Relaxed point defects in HoTa3O9 (P21/m)

Each is one defect in a periodic cell, named by the atoms that it adds and removes. Nearby atoms may have rearranged, and its site needn't be the most stable one. Unless it was free, the lattice is the bulk crystal's, which may come from another functional.

One interstitial N atom (Ho8NO72Ta24, charge +3), loosely relaxed in HSE06:
105
Lattice="-0.3562 7.4311 8.2085 0.3562 7.4311 -8.2085 -10.4634 7.4311 0.0027" pbc="T T T"
O -8.443 14.449 -7.209
O -5.697 10.629 -6.475
O -0.527 7.893 -6.434
Ta -7.386 11.168 -5.805
Ta -2.252 7.358 -5.724
Ta -2.241 11.186 -5.711
Ta -7.446 14.793 -5.709
O -2.812 9.269 -5.646
O -6.743 12.979 -5.37
Ho -4.842 9.262 -4.591
Ho -10.092 16.702 -4.639
O -3.708 7.106 -4.353
O -8.947 11.498 -4.37
O -8.931 14.556 -4.358
O -3.707 11.443 -4.344
O -1.209 7.739 -3.838
O -6.411 10.807 -3.826
O -1.192 10.8 -3.827
O -6.405 15.178 -3.842
Ho -5.257 13.002 -3.589
Ho -0.079 5.672 -3.547
O -8.559 9.293 -2.812
O -3.383 9.277 -2.824
O -8.577 16.725 -2.843
Ta -8.049 11.132 -2.732
O -7.325 13.015 -2.665
O -2.109 5.562 -2.571
O -2.119 12.984 -2.571
Ta -2.683 7.478 -2.462
Ta -2.642 11.078 -2.497
Ta -7.892 14.936 -2.496
O -9.612 11.627 -1.753
O -9.607 14.385 -1.769
O -9.605 19.049 -1.76
O -4.402 6.904 -1.742
O -4.405 11.584 -1.684
O -4.397 14.352 -1.706
O -1.67 3.295 -0.958
O -1.67 7.82 -0.974
O -6.847 7.944 -0.99
O -1.677 10.722 -0.973
O -6.853 15.236 -0.984
O -6.847 18.114 -0.994
O -6.934 11.25 -0.79
N -7.102 12.492 -0.423
O -4.533 9.187 -0.188
O -9.939 9.277 -0.159
O -9.947 16.705 -0.167
O -4.566 16.78 -0.206
Ta -0.009 3.678 0.037
Ta -5.224 3.795 -0.031
Ta -5.269 7.333 0.02
Ta -0.007 7.399 0.01
Ta -0.002 11.113 -0.006
Ta -0.005 14.832 0.018
Ta -5.166 15.1 -0.016
Ta -4.901 10.918 0.104
O -6.052 12.881 0.13
O -5.888 5.557 0.193
O -0.515 5.558 0.183
O -0.515 12.984 0.189
O -3.605 4.16 1.004
O -3.617 6.963 1.008
O -3.474 11.618 1.031
O -3.687 14.358 1.027
O -8.805 14.462 1.015
O -8.775 18.971 0.957
O -8.82 11.536 1.054
O -6.043 10.669 1.705
O -6.091 15.359 1.728
O -0.871 3.214 1.791
O -6.078 7.911 1.753
O -0.865 7.885 1.788
O -0.809 10.636 1.811
Ta -2.593 7.342 2.495
Ta -7.798 11.169 2.541
Ta -7.798 14.797 2.507
O -8.353 9.278 2.597
O -3.138 9.276 2.575
Ta -2.486 11.166 2.601
O -8.365 16.729 2.612
O -7.073 12.997 2.821
O -1.895 5.55 2.867
O -1.877 13.001 2.867
Ho -10.45 16.619 3.542
Ho -5.185 9.268 3.612
O -4.064 7.11 3.86
O -4.031 11.44 3.865
O -9.261 11.475 3.866
O -9.274 14.545 3.866
O -1.55 7.723 4.381
O -6.754 10.824 4.368
O -1.524 10.8 4.387
O -6.767 15.166 4.371
Ho -0.383 5.568 4.646
Ho -5.604 12.996 4.61
O -3.721 9.277 5.392
Ta -3.014 7.466 5.737
Ta -8.24 11.089 5.739
Ta -3.006 11.079 5.749
O -7.646 13.003 5.671
Ta -8.225 14.891 5.749
O -4.737 11.652 6.457
O -9.952 14.375 6.45
O -2.027 7.817 7.239

One interstitial N atom (Ho8NO72Ta24, charge +2, atomic moments summing to 0.8 μB), loosely relaxed in HSE06:
105
Lattice="-0.3562 7.4311 8.2085 0.3562 7.4311 -8.2085 -10.4634 7.4311 0.0027" pbc="T T T"
O -8.521 14.413 -7.211
O -0.517 7.952 -6.457
O -5.788 10.671 -6.452
Ta -2.237 7.381 -5.721
Ta -7.494 11.224 -5.701
Ta -2.236 11.194 -5.721
Ta -7.485 14.812 -5.731
O -2.811 9.287 -5.619
O -6.789 13.01 -5.357
Ho -4.887 9.287 -4.65
Ho -10.111 16.718 -4.608
O -3.703 7.109 -4.356
O -8.967 11.461 -4.35
O -3.702 11.465 -4.356
O -8.96 14.545 -4.354
O -6.454 10.825 -3.851
O -6.451 15.19 -3.853
O -1.196 7.741 -3.845
O -1.196 10.834 -3.845
Ho -0.062 5.56 -3.595
Ho -5.27 12.995 -3.566
O -8.638 9.286 -2.838
O -3.364 9.286 -2.841
O -8.654 16.717 -2.778
O -2.097 5.57 -2.559
O -7.356 12.992 -2.594
O -2.097 13.004 -2.559
Ta -2.669 7.487 -2.496
Ta -7.918 11.086 -2.485
Ta -2.67 11.086 -2.496
Ta -7.908 14.89 -2.522
O -4.388 6.952 -1.772
O -4.388 11.622 -1.772
O -4.388 14.373 -1.775
O -9.644 11.637 -1.734
O -9.629 14.357 -1.687
O -9.628 19.077 -1.686
O -1.655 3.234 -1.014
O -6.92 7.837 -0.989
O -1.604 7.89 -1.013
O -6.919 10.733 -0.989
O -1.605 10.684 -1.013
O -6.894 15.233 -1.03
O -6.892 18.2 -1.033
O -9.821 9.286 -0.202
O -4.729 9.286 -0.172
N -9.535 16.715 -0.155
O -4.75 16.717 -0.168
Ta -0.013 0.097 -0.01
Ta -0.012 3.614 -0.011
Ta -0.153 7.114 0.023
Ta -5.254 7.431 -0.007
Ta -5.254 11.144 -0.007
Ta -0.154 11.46 0.023
Ta -5.247 14.853 0.003
Ta -5.247 18.584 0.003
O -0.78 5.443 0.204
O -5.78 5.576 0.178
O -5.779 12.997 0.179
O -0.782 13.13 0.203
O -8.439 16.722 0.175
O -3.588 4.119 0.989
O -3.585 7.022 0.978
O -8.876 11.591 0.997
O -3.585 11.552 0.979
O -8.931 14.393 1.038
O -3.588 14.455 0.988
O -8.931 19.045 1.037
O -0.873 7.919 1.696
O -0.873 10.655 1.696
O -0.873 3.191 1.751
O -6.124 7.911 1.767
O -6.124 10.663 1.766
O -6.144 15.333 1.758
Ta -2.612 7.378 2.491
Ta -7.841 11.194 2.477
Ta -2.612 11.197 2.491
Ta -7.85 14.782 2.508
O -8.421 9.287 2.572
O -3.153 9.287 2.579
O -8.419 16.719 2.587
O -1.883 5.574 2.833
O -1.882 13.001 2.833
O -7.146 12.995 2.852
Ho -5.238 9.287 3.562
Ho -10.47 16.718 3.592
O -4.071 7.103 3.832
O -4.071 11.472 3.833
O -9.316 11.46 3.855
O -9.324 14.544 3.858
O -1.558 7.744 4.348
O -1.558 10.831 4.348
O -6.806 10.814 4.355
O -6.811 15.18 4.358
Ho -0.419 5.583 4.613
Ho -5.627 13.011 4.643
O -3.738 9.287 5.343
O -7.713 13.012 5.614
Ta -3.034 7.49 5.714
Ta -8.264 11.115 5.686
Ta -3.034 11.084 5.714
Ta -8.276 14.918 5.724
O -4.744 11.632 6.434
O -10.002 14.367 6.475
O -2.012 7.909 7.195

One interstitial N atom (Ho8NO72Ta24, charge +1, atomic moments summing to 1.4 μB), loosely relaxed in HSE06:
105
Lattice="-0.3562 7.4311 8.2085 0.3562 7.4311 -8.2085 -10.4634 7.4311 0.0027" pbc="T T T"
Ta 0.355 7.429 -8.203
O -8.451 14.461 -7.201
O -5.724 10.657 -6.454
O -0.506 7.912 -6.427
Ta -2.226 7.379 -5.707
Ta -7.452 11.204 -5.7
Ta -2.239 11.206 -5.721
Ta -7.452 14.806 -5.699
O -2.817 9.29 -5.637
O -6.729 13.005 -5.356
Ho -4.854 9.297 -4.612
Ho -10.079 16.725 -4.636
O -3.707 7.114 -4.358
O -3.705 11.466 -4.353
O -8.921 11.472 -4.349
O -8.921 14.537 -4.348
O -1.196 7.756 -3.842
O -6.407 10.84 -3.829
O -1.183 10.818 -3.843
O -6.407 15.171 -3.828
Ho -0.031 5.574 -3.56
Ho -5.26 13.005 -3.561
O -8.586 9.295 -2.832
O -3.373 9.291 -2.841
O -8.586 16.714 -2.831
O -2.097 5.573 -2.579
O -7.319 13.005 -2.566
O -2.091 13.004 -2.585
Ta -2.678 7.482 -2.49
Ta -7.885 11.09 -2.471
Ta -2.636 11.091 -2.499
Ta -7.884 14.92 -2.47
O -4.398 6.922 -1.754
O -9.609 11.625 -1.751
O -9.608 14.384 -1.751
O -9.61 19.063 -1.76
O -4.371 11.619 -1.743
O -4.371 14.391 -1.743
O -1.704 3.293 -0.981
O -6.87 7.874 -0.987
O -1.705 7.851 -0.979
O -6.831 10.701 -0.996
O -1.671 10.744 -0.979
O -6.83 15.309 -0.996
O -6.87 18.135 -0.988
O -4.566 9.209 -0.203
O -9.961 9.281 -0.193
O -9.96 16.727 -0.192
O -4.565 16.801 -0.204
Ta -0.043 3.704 -0.007
Ta -5.264 3.784 0.012
Ta -5.264 7.363 0.013
Ta -0.043 7.442 -0.007
Ta -5.125 10.929 -0.035
Ta -0.001 11.149 0.006
Ta -5.124 15.081 -0.035
O -5.809 13.005 0.083
O -5.865 5.573 0.193
O -0.537 5.573 0.158
O -0.53 13.004 0.182
N -7.079 13.005 0.309
O -3.61 4.176 1.002
O -3.611 6.971 1.002
O -3.607 11.583 1.001
O -3.607 14.426 1.002
O -8.807 18.982 1.007
O -8.921 11.47 1.083
O -8.921 14.538 1.084
O -6.083 10.664 1.717
O -6.083 15.346 1.717
O -0.901 3.21 1.766
O -6.08 7.921 1.756
O -0.901 7.936 1.767
O -0.862 10.665 1.78
Ta -2.596 7.372 2.488
Ta -7.795 11.2 2.499
Ta -2.581 11.2 2.501
Ta -7.794 14.81 2.5
O -8.343 9.283 2.621
O -3.173 9.288 2.571
O -8.344 16.728 2.62
O -1.884 5.574 2.854
O -7.111 13.005 2.913
O -1.892 13.005 2.852
Ho -5.21 9.282 3.597
Ho -10.435 16.715 3.572
O -4.063 11.463 3.85
O -4.061 7.112 3.856
O -9.278 11.459 3.869
O -9.278 14.551 3.869
O -1.539 7.76 4.366
O -6.769 10.818 4.37
O -1.552 10.822 4.366
O -6.769 15.192 4.37
Ho -0.37 5.574 4.629
Ho -5.616 13.005 4.646
O -3.729 9.286 5.367
Ta -2.992 7.486 5.71
Ta -8.248 11.091 5.724
Ta -3.033 11.095 5.718
O -7.672 13.005 5.661
Ta -8.249 14.918 5.724
O -9.967 14.377 6.448
O -4.753 11.656 6.454
O -2.028 7.832 7.231

One interstitial N atom (Ho8NO72Ta24, atomic moments summing to 0.7 μB), loosely relaxed in HSE06:
105
Lattice="-0.3562 7.4311 8.2085 0.3562 7.4311 -8.2085 -10.4634 7.4311 0.0027" pbc="T T T"
O -8.47 14.466 -7.203
O -0.517 7.896 -6.439
O -5.752 10.678 -6.439
Ta -2.244 7.369 -5.716
Ta -7.46 11.236 -5.673
Ta -2.232 11.19 -5.706
Ta -7.466 14.813 -5.701
O -2.811 9.276 -5.621
O -6.729 13.024 -5.315
Ho -4.869 9.295 -4.633
Ho -10.111 16.708 -4.641
O -3.719 7.098 -4.361
O -3.714 11.459 -4.375
O -8.95 14.527 -4.355
O -8.937 11.469 -4.321
O -1.205 7.746 -3.836
O -6.425 10.822 -3.82
O -1.195 10.818 -3.838
O -6.449 15.201 -3.819
Ho -0.046 5.556 -3.576
Ho -5.257 12.998 -3.538
O -8.631 16.711 -2.859
O -8.612 9.285 -2.843
O -3.366 9.284 -2.835
O -2.095 5.563 -2.579
O -7.343 12.997 -2.565
O -2.117 13.015 -2.594
Ta -2.687 7.475 -2.498
Ta -7.907 11.084 -2.47
Ta -2.648 11.09 -2.464
Ta -7.924 14.896 -2.481
O -4.411 6.944 -1.776
O -4.393 11.623 -1.761
O -4.396 14.381 -1.762
O -9.649 19.135 -1.812
O -9.635 11.605 -1.739
O -9.646 14.319 -1.735
O -6.819 18.241 -1.067
O -1.665 3.234 -1.024
O -6.915 7.832 -0.991
O -1.704 7.794 -0.969
O -6.909 10.73 -0.969
O -1.652 10.796 -0.984
O -6.913 15.255 -0.993
O -9.911 9.233 -0.18
O -4.724 9.286 -0.166
N -10.103 16.636 -0.244
O -4.731 16.721 -0.161
O -8.924 17.171 -0.229
Ta -0.012 3.571 -0.01
Ta -5.227 3.727 0.016
Ta -0.132 7.173 0.029
Ta -5.257 7.433 0.001
Ta -5.238 11.151 0.005
Ta -0.033 14.795 0.009
Ta -5.254 14.864 -0.001
Ta -10.369 18.632 -0.004
O -0.689 5.425 0.214
O -5.769 5.579 0.205
O -5.776 13.004 0.186
O -0.618 13.006 0.173
O -3.554 4.122 0.979
O -3.593 7.016 0.989
O -3.579 11.549 0.991
O -8.85 11.554 0.982
O -3.594 14.448 0.992
O -8.881 14.455 0.99
O -8.859 19.224 1.143
O -0.868 3.174 1.781
O -6.105 7.921 1.777
O -0.883 7.857 1.761
O -6.106 10.673 1.777
O -0.83 10.656 1.77
O -6.118 15.349 1.768
Ta -2.623 7.369 2.505
Ta -7.838 11.206 2.48
Ta -2.556 11.186 2.472
Ta -7.845 14.827 2.478
O -8.395 9.289 2.584
O -3.152 9.281 2.58
O -8.407 16.744 2.571
O -7.151 13.017 2.831
O -1.897 5.563 2.855
O -1.89 12.999 2.85
Ho -5.233 9.303 3.567
Ho -10.458 16.717 3.572
O -4.083 7.105 3.845
O -9.305 11.468 3.832
O -4.057 11.458 3.834
O -9.315 14.557 3.833
O -1.562 7.755 4.369
O -6.801 10.836 4.356
O -1.545 10.819 4.354
O -6.802 15.19 4.354
Ho -0.401 5.581 4.628
Ho -5.641 12.991 4.632
O -3.746 9.283 5.352
O -7.716 13.009 5.599
Ta -3.026 7.489 5.726
Ta -8.275 11.082 5.704
Ta -3.033 11.086 5.704
Ta -8.266 14.909 5.714
O -4.725 11.646 6.443
O -9.992 14.376 6.444
O -2.031 7.852 7.225

One interstitial N atom (Ho8NO72Ta24, charge -1), loosely relaxed in HSE06:
105
Lattice="-0.3562 7.4311 8.2085 0.3562 7.4311 -8.2085 -10.4634 7.4311 0.0027" pbc="T T T"
Ta -4.882 11.166 -8.182
O -0.494 7.968 -6.46
O -5.727 10.67 -6.416
Ta -2.189 7.405 -5.702
Ta -7.444 11.228 -5.669
Ta -2.223 11.226 -5.699
Ta -7.517 14.759 -5.726
O -2.786 9.323 -5.615
O -6.654 13.008 -5.339
O -9.224 13.653 -5.295
Ho -4.842 9.296 -4.624
Ho -10.069 16.776 -4.646
O -3.702 7.146 -4.365
O -8.906 11.339 -4.296
O -3.688 11.497 -4.349
N -8.983 14.702 -4.336
O -1.203 7.791 -3.848
O -6.39 10.829 -3.801
O -1.177 10.855 -3.821
O -6.387 15.191 -3.822
Ho -0.01 5.548 -3.567
Ho -5.236 13.035 -3.547
O -8.577 9.279 -2.793
O -3.355 9.318 -2.832
O -8.574 16.731 -2.833
O -2.1 5.59 -2.592
O -7.333 13.006 -2.587
O -2.082 13.025 -2.572
Ta -2.658 7.5 -2.485
Ta -7.874 11.083 -2.458
Ta -2.644 11.111 -2.471
Ta -7.868 14.927 -2.482
O -4.362 6.96 -1.765
O -4.368 11.651 -1.754
O -4.36 14.398 -1.759
O -9.596 19.075 -1.753
O -9.595 11.657 -1.742
O -9.585 14.394 -1.706
O -1.675 3.361 -0.973
O -6.819 7.874 -1.034
O -1.645 7.873 -0.992
O -1.642 10.78 -0.966
O -6.867 15.264 -0.968
O -6.894 18.173 -0.966
O -6.877 10.745 -0.947
O -4.671 9.309 -0.155
O -9.98 9.353 -0.2
O -4.693 16.743 -0.168
O -9.931 16.755 -0.146
Ta -0.003 3.762 0.014
Ta -10.407 7.469 0.016
Ta -5.233 7.461 0.049
Ta -5.211 11.164 0.02
Ta -10.452 14.89 0.004
Ta -5.203 14.881 0.011
Ta -10.444 18.613 0.032
O -5.751 5.589 0.177
O -0.552 5.616 0.2
O -5.731 13.021 0.192
O -0.478 13.045 0.197
O -8.654 7.236 0.781
O -3.575 4.153 1.009
O -3.539 7.033 0.984
O -8.806 11.595 1.012
O -3.546 11.574 0.997
O -8.798 14.472 1.008
O -3.545 14.484 0.997
O -8.776 19.009 1.022
O -0.851 3.274 1.786
O -6.072 7.907 1.774
O -0.838 7.948 1.796
O -6.056 10.69 1.787
O -0.837 10.701 1.794
O -6.06 15.356 1.781
Ta -2.559 7.399 2.495
Ta -7.795 11.2 2.5
Ta -2.574 11.213 2.512
Ta -7.783 14.816 2.498
O -8.325 9.323 2.569
O -3.147 9.303 2.588
O -8.336 16.726 2.59
O -1.863 5.597 2.867
O -7.082 13.017 2.863
O -1.921 13.022 2.867
Ho -5.227 9.272 3.561
Ho -10.405 16.723 3.59
O -4.036 7.124 3.843
O -9.265 14.552 3.848
O -9.272 11.487 3.855
O -4.054 11.482 3.852
O -1.522 7.773 4.375
O -6.761 10.833 4.382
O -1.535 10.831 4.382
O -6.759 15.193 4.37
Ho -0.371 5.595 4.657
Ho -5.593 13.029 4.654
O -3.716 9.305 5.362
O -7.656 13.007 5.642
Ta -2.99 7.511 5.726
Ta -8.23 11.102 5.729
Ta -3.023 11.11 5.728
Ta -8.224 14.913 5.726
O -9.965 14.386 6.416
O -4.744 11.64 6.451
O -1.982 7.865 7.203

One interstitial N atom (Ho8NO72Ta24, charge -2, atomic moments summing to 0.7 μB), relaxed in HSE06:
105
Lattice="-0.3562 7.4311 8.2085 0.3562 7.4311 -8.2085 -10.4634 7.4311 0.0027" pbc="T T T"
Ta -4.865 11.134 -8.188
O -8.484 14.463 -7.213
O -0.513 7.919 -6.423
O -5.731 10.654 -6.43
Ta -2.231 7.373 -5.717
Ta -7.48 11.155 -5.72
Ta -2.216 11.176 -5.712
Ta -7.48 14.853 -5.72
O -2.822 9.275 -5.642
O -6.804 13.004 -5.373
Ho -4.916 9.23 -4.669
Ho -10.07 16.693 -4.601
O -3.71 7.11 -4.369
O -8.943 11.463 -4.36
O -3.709 11.472 -4.395
O -8.943 14.544 -4.361
O -6.427 10.814 -3.858
O -1.202 10.806 -3.877
O -6.427 15.193 -3.857
O -1.191 7.745 -3.836
Ho -5.264 13.003 -3.597
Ho -0.04 5.573 -3.548
O -3.375 9.287 -2.871
O -8.596 9.316 -2.761
O -8.596 16.691 -2.762
O -2.123 5.572 -2.593
O -7.304 13.003 -2.58
O -2.064 13.003 -2.645
Ta -2.662 7.501 -2.484
Ta -7.881 11.101 -2.493
Ta -2.701 11.115 -2.501
Ta -7.881 14.905 -2.493
O -4.388 6.963 -1.76
O -9.618 11.643 -1.796
O -4.384 11.642 -1.797
O -9.617 14.364 -1.796
O -4.384 14.365 -1.797
O -9.616 19.08 -1.727
O -1.65 3.321 -1.001
O -1.651 7.82 -1.001
O -6.832 10.712 -1.044
O -1.708 10.763 -0.996
O -6.832 15.295 -1.045
O -6.886 7.854 -0.94
O -6.885 18.152 -0.941
O -10.037 9.252 -0.239
O -4.681 9.292 -0.157
O -4.68 16.715 -0.157
O -10.036 16.755 -0.239
Ta -5.221 7.443 0.021
Ta -10.413 11.139 0.01
Ta -0.04 11.165 -0.012
Ta -0.04 14.843 -0.012
Ta -10.412 14.87 0.01
Ta -5.28 11.134 0.081
O -5.767 13.004 0.128
Ta -5.281 14.874 0.081
O -5.73 5.573 0.185
O -0.457 5.572 0.167
O -0.613 13.003 0.204
O -8.66 11.292 0.773
O -8.66 14.714 0.774
O -3.553 4.115 0.981
O -3.552 7.032 0.98
O -3.571 11.574 0.987
O -3.57 14.435 0.987
O -8.841 18.977 0.995
O -0.827 3.243 1.769
O -6.087 7.922 1.778
O -0.827 7.902 1.769
O -6.127 10.711 1.758
O -0.869 10.657 1.785
O -6.127 15.296 1.759
N -9.2 13.004 2.442
Ta -2.572 7.401 2.497
Ta -2.587 11.204 2.491
Ta -7.955 11.396 2.529
Ta -7.955 14.611 2.529
O -8.399 9.311 2.602
O -3.178 9.302 2.566
O -8.398 16.696 2.601
O -1.917 5.573 2.815
O -6.799 13.003 2.851
O -1.883 13.004 2.862
Ho -5.272 9.345 3.539
Ho -10.426 16.745 3.608
O -4.066 7.103 3.813
O -4.066 11.465 3.84
O -9.333 11.288 4.005
O -9.333 14.719 4.005
O -1.558 7.77 4.332
O -1.548 10.831 4.372
O -6.817 10.854 4.377
O -6.817 15.153 4.379
Ho -0.356 5.572 4.478
Ho -5.591 13.003 4.686
O -3.732 9.288 5.337
O -7.717 13.003 5.633
Ta -3.057 7.459 5.707
Ta -3.018 11.073 5.724
Ta -8.257 11.076 5.768
Ta -8.257 14.93 5.768
O -4.743 11.613 6.449
O -9.973 14.357 6.482
O -2.065 7.81 7.213

One interstitial N atom (Ho8NO72Ta24, charge -3), relaxed in HSE06:
105
Lattice="-0.3562 7.4311 8.2085 0.3562 7.4311 -8.2085 -10.4634 7.4311 0.0027" pbc="T T T"
Ta -4.861 11.133 -8.188
O -8.496 14.456 -7.209
O -0.52 7.916 -6.418
O -5.729 10.66 -6.434
Ta -2.239 7.371 -5.716
O -2.836 9.27 -5.655
Ta -7.483 11.149 -5.72
Ta -2.21 11.17 -5.711
Ta -7.483 14.858 -5.72
O -6.797 13.004 -5.364
Ho -4.929 9.218 -4.68
Ho -10.066 16.661 -4.602
O -3.719 7.111 -4.373
O -3.711 11.477 -4.411
O -8.943 11.478 -4.349
O -8.943 14.529 -4.349
O -6.425 10.81 -3.856
O -1.219 10.775 -3.898
O -6.425 15.198 -3.856
O -1.196 7.733 -3.834
Ho -5.253 13.003 -3.602
Ho -0.05 5.573 -3.535
O -3.376 9.287 -2.878
O -8.596 9.338 -2.719
O -2.048 13.002 -2.679
O -8.595 16.669 -2.72
O -2.136 5.571 -2.596
O -7.28 13.003 -2.568
Ta -2.665 7.507 -2.476
Ta -7.87 11.112 -2.489
Ta -2.693 11.129 -2.512
Ta -7.869 14.895 -2.489
O -4.395 6.962 -1.763
O -4.377 11.642 -1.814
O -9.607 11.656 -1.786
O -9.606 14.352 -1.786
O -4.377 14.363 -1.814
O -9.616 19.086 -1.713
O -1.645 3.338 -1.002
O -1.646 7.803 -1.002
O -6.819 10.712 -1.047
O -1.719 10.775 -0.997
O -6.818 15.295 -1.047
O -6.888 7.845 -0.943
O -6.887 18.162 -0.944
O -10.068 9.241 -0.254
O -10.068 16.766 -0.255
O -4.677 9.29 -0.165
O -4.677 16.717 -0.165
Ta -5.217 7.443 0.021
Ta -10.38 11.143 0.028
Ta -0.049 11.172 -0.012
Ta -0.048 14.839 -0.013
Ta -10.378 14.869 0.026
Ta -5.285 11.131 0.099
O -5.759 13.004 0.107
Ta -5.285 14.876 0.1
O -5.73 5.572 0.18
O -0.428 5.573 0.199
O -0.638 13.003 0.211
O -8.653 11.225 0.78
O -8.653 14.782 0.781
O -3.551 4.113 0.978
O -3.55 7.033 0.977
O -3.565 11.581 0.982
O -3.564 14.426 0.981
O -8.852 18.983 1
O -0.826 3.237 1.767
O -6.085 7.916 1.774
O -0.826 7.908 1.766
O -6.116 10.702 1.755
O -0.876 10.66 1.79
O -6.115 15.305 1.755
Ta -2.566 7.406 2.497
Ta -2.596 11.205 2.493
O -8.392 9.286 2.61
O -3.192 9.306 2.553
Ta -7.987 11.468 2.566
N -9.134 13.004 2.559
Ta -7.988 14.539 2.567
O -8.392 16.722 2.61
O -1.897 5.573 2.798
O -6.699 13.004 2.782
O -1.889 13.004 2.865
Ho -5.285 9.358 3.527
Ho -10.423 16.777 3.606
O -4.067 7.097 3.797
O -4.076 11.464 3.836
O -9.382 11.175 4.027
O -9.382 14.833 4.028
O -1.576 7.801 4.31
Ho -0.238 5.573 4.366
O -1.552 10.842 4.374
O -6.834 10.879 4.378
O -6.834 15.128 4.379
Ho -5.604 13.003 4.674
O -3.732 9.287 5.33
O -7.777 13.004 5.583
Ta -3.049 7.444 5.696
Ta -3.021 11.067 5.733
Ta -8.279 11.062 5.772
Ta -8.278 14.945 5.772
O -4.75 11.613 6.446
O -9.973 14.352 6.495
O -2.076 7.799 7.212

One interstitial Cu atom (CuHo8O72Ta24, charge +1), loosely relaxed in r2SCAN:
105
Lattice="-0.3562 7.4311 8.2085 0.3562 7.4311 -8.2085 -10.4634 7.4311 0.0027" pbc="T T T"
O -8.425 14.434 -7.221
O -0.476 7.908 -6.423
O -5.696 10.651 -6.427
Ta -2.218 7.37 -5.716
Ta -7.426 11.195 -5.726
Ta -2.22 11.206 -5.716
Ta -7.431 14.784 -5.696
O -2.775 9.288 -5.633
O -6.709 12.993 -5.347
Ho -4.843 9.287 -4.622
Ho -10.074 16.718 -4.647
O -3.683 7.103 -4.364
O -8.907 11.485 -4.363
O -3.683 11.472 -4.364
O -8.915 14.533 -4.364
O -1.163 7.76 -3.826
O -6.396 10.817 -3.828
O -1.163 10.813 -3.824
O -6.4 15.194 -3.825
Ho -0.016 5.586 -3.573
Ho -5.227 13.004 -3.562
O -8.59 9.289 -2.871
O -3.36 9.287 -2.837
O -8.604 16.718 -2.846
O -2.073 5.572 -2.556
O -7.3 13.009 -2.554
O -2.075 13.003 -2.556
Ta -2.631 7.491 -2.479
Ta -7.89 11.122 -2.52
Ta -2.63 11.085 -2.479
Ta -7.872 14.928 -2.476
O -4.371 6.936 -1.768
O -9.621 11.643 -1.766
O -4.375 11.635 -1.77
O -9.611 14.371 -1.76
O -4.38 14.37 -1.774
O -9.611 19.069 -1.761
O -1.656 3.278 -0.969
O -6.866 7.847 -0.98
O -1.647 7.868 -0.964
O -6.883 10.719 -0.972
O -1.647 10.71 -0.963
O -6.893 15.294 -0.962
O -6.893 18.143 -0.964
Cu -8.044 9.258 -0.28
O -4.694 9.287 -0.165
O -9.877 16.721 -0.167
O -4.674 16.717 -0.183
O -9.933 9.292 -0.104
Ta -5.214 3.708 -0.001
Ta -0.03 3.779 0.018
Ta -5.16 7.399 0.023
Ta -5.168 11.17 0.016
Ta -0.027 14.804 0.015
Ta -10.439 14.882 0.007
Ta -5.215 14.86 0.003
Ta -10.44 18.562 0.007
O -5.774 5.567 0.188
O -0.567 5.589 0.214
O -5.776 13.006 0.186
O -0.564 12.991 0.212
O -3.548 4.145 0.973
O -3.514 6.986 0.975
O -8.784 11.573 0.986
O -3.523 11.586 0.974
O -8.78 14.421 0.979
O -3.547 14.428 0.973
O -8.779 19.018 0.98
O -0.833 3.237 1.786
O -6.055 7.908 1.779
O -0.812 7.926 1.788
O -6.057 10.663 1.78
O -0.814 10.652 1.786
O -6.052 15.353 1.782
Ta -2.544 7.374 2.506
O -8.351 9.287 2.548
Ta -7.788 11.221 2.507
Ta -2.547 11.203 2.501
Ta -7.783 14.809 2.483
O -3.124 9.288 2.567
O -8.363 16.719 2.567
O -1.843 5.57 2.86
O -7.066 13.011 2.86
O -1.844 13.004 2.858
Ho -5.199 9.286 3.568
Ho -10.431 16.72 3.575
O -4.033 7.103 3.837
O -9.272 11.472 3.843
O -4.034 11.472 3.836
O -9.263 14.52 3.844
O -1.519 7.759 4.378
O -6.757 10.813 4.382
O -1.52 10.817 4.378
O -6.753 15.188 4.379
Ho -0.372 5.559 4.638
Ho -5.584 13.004 4.645
O -3.715 9.288 5.361
Ta -3.003 7.487 5.725
Ta -8.231 11.078 5.731
Ta -3.002 11.089 5.724
O -7.657 12.996 5.652
Ta -8.247 14.885 5.688
O -4.737 11.635 6.434
O -9.979 14.364 6.44
O -2.012 7.868 7.239
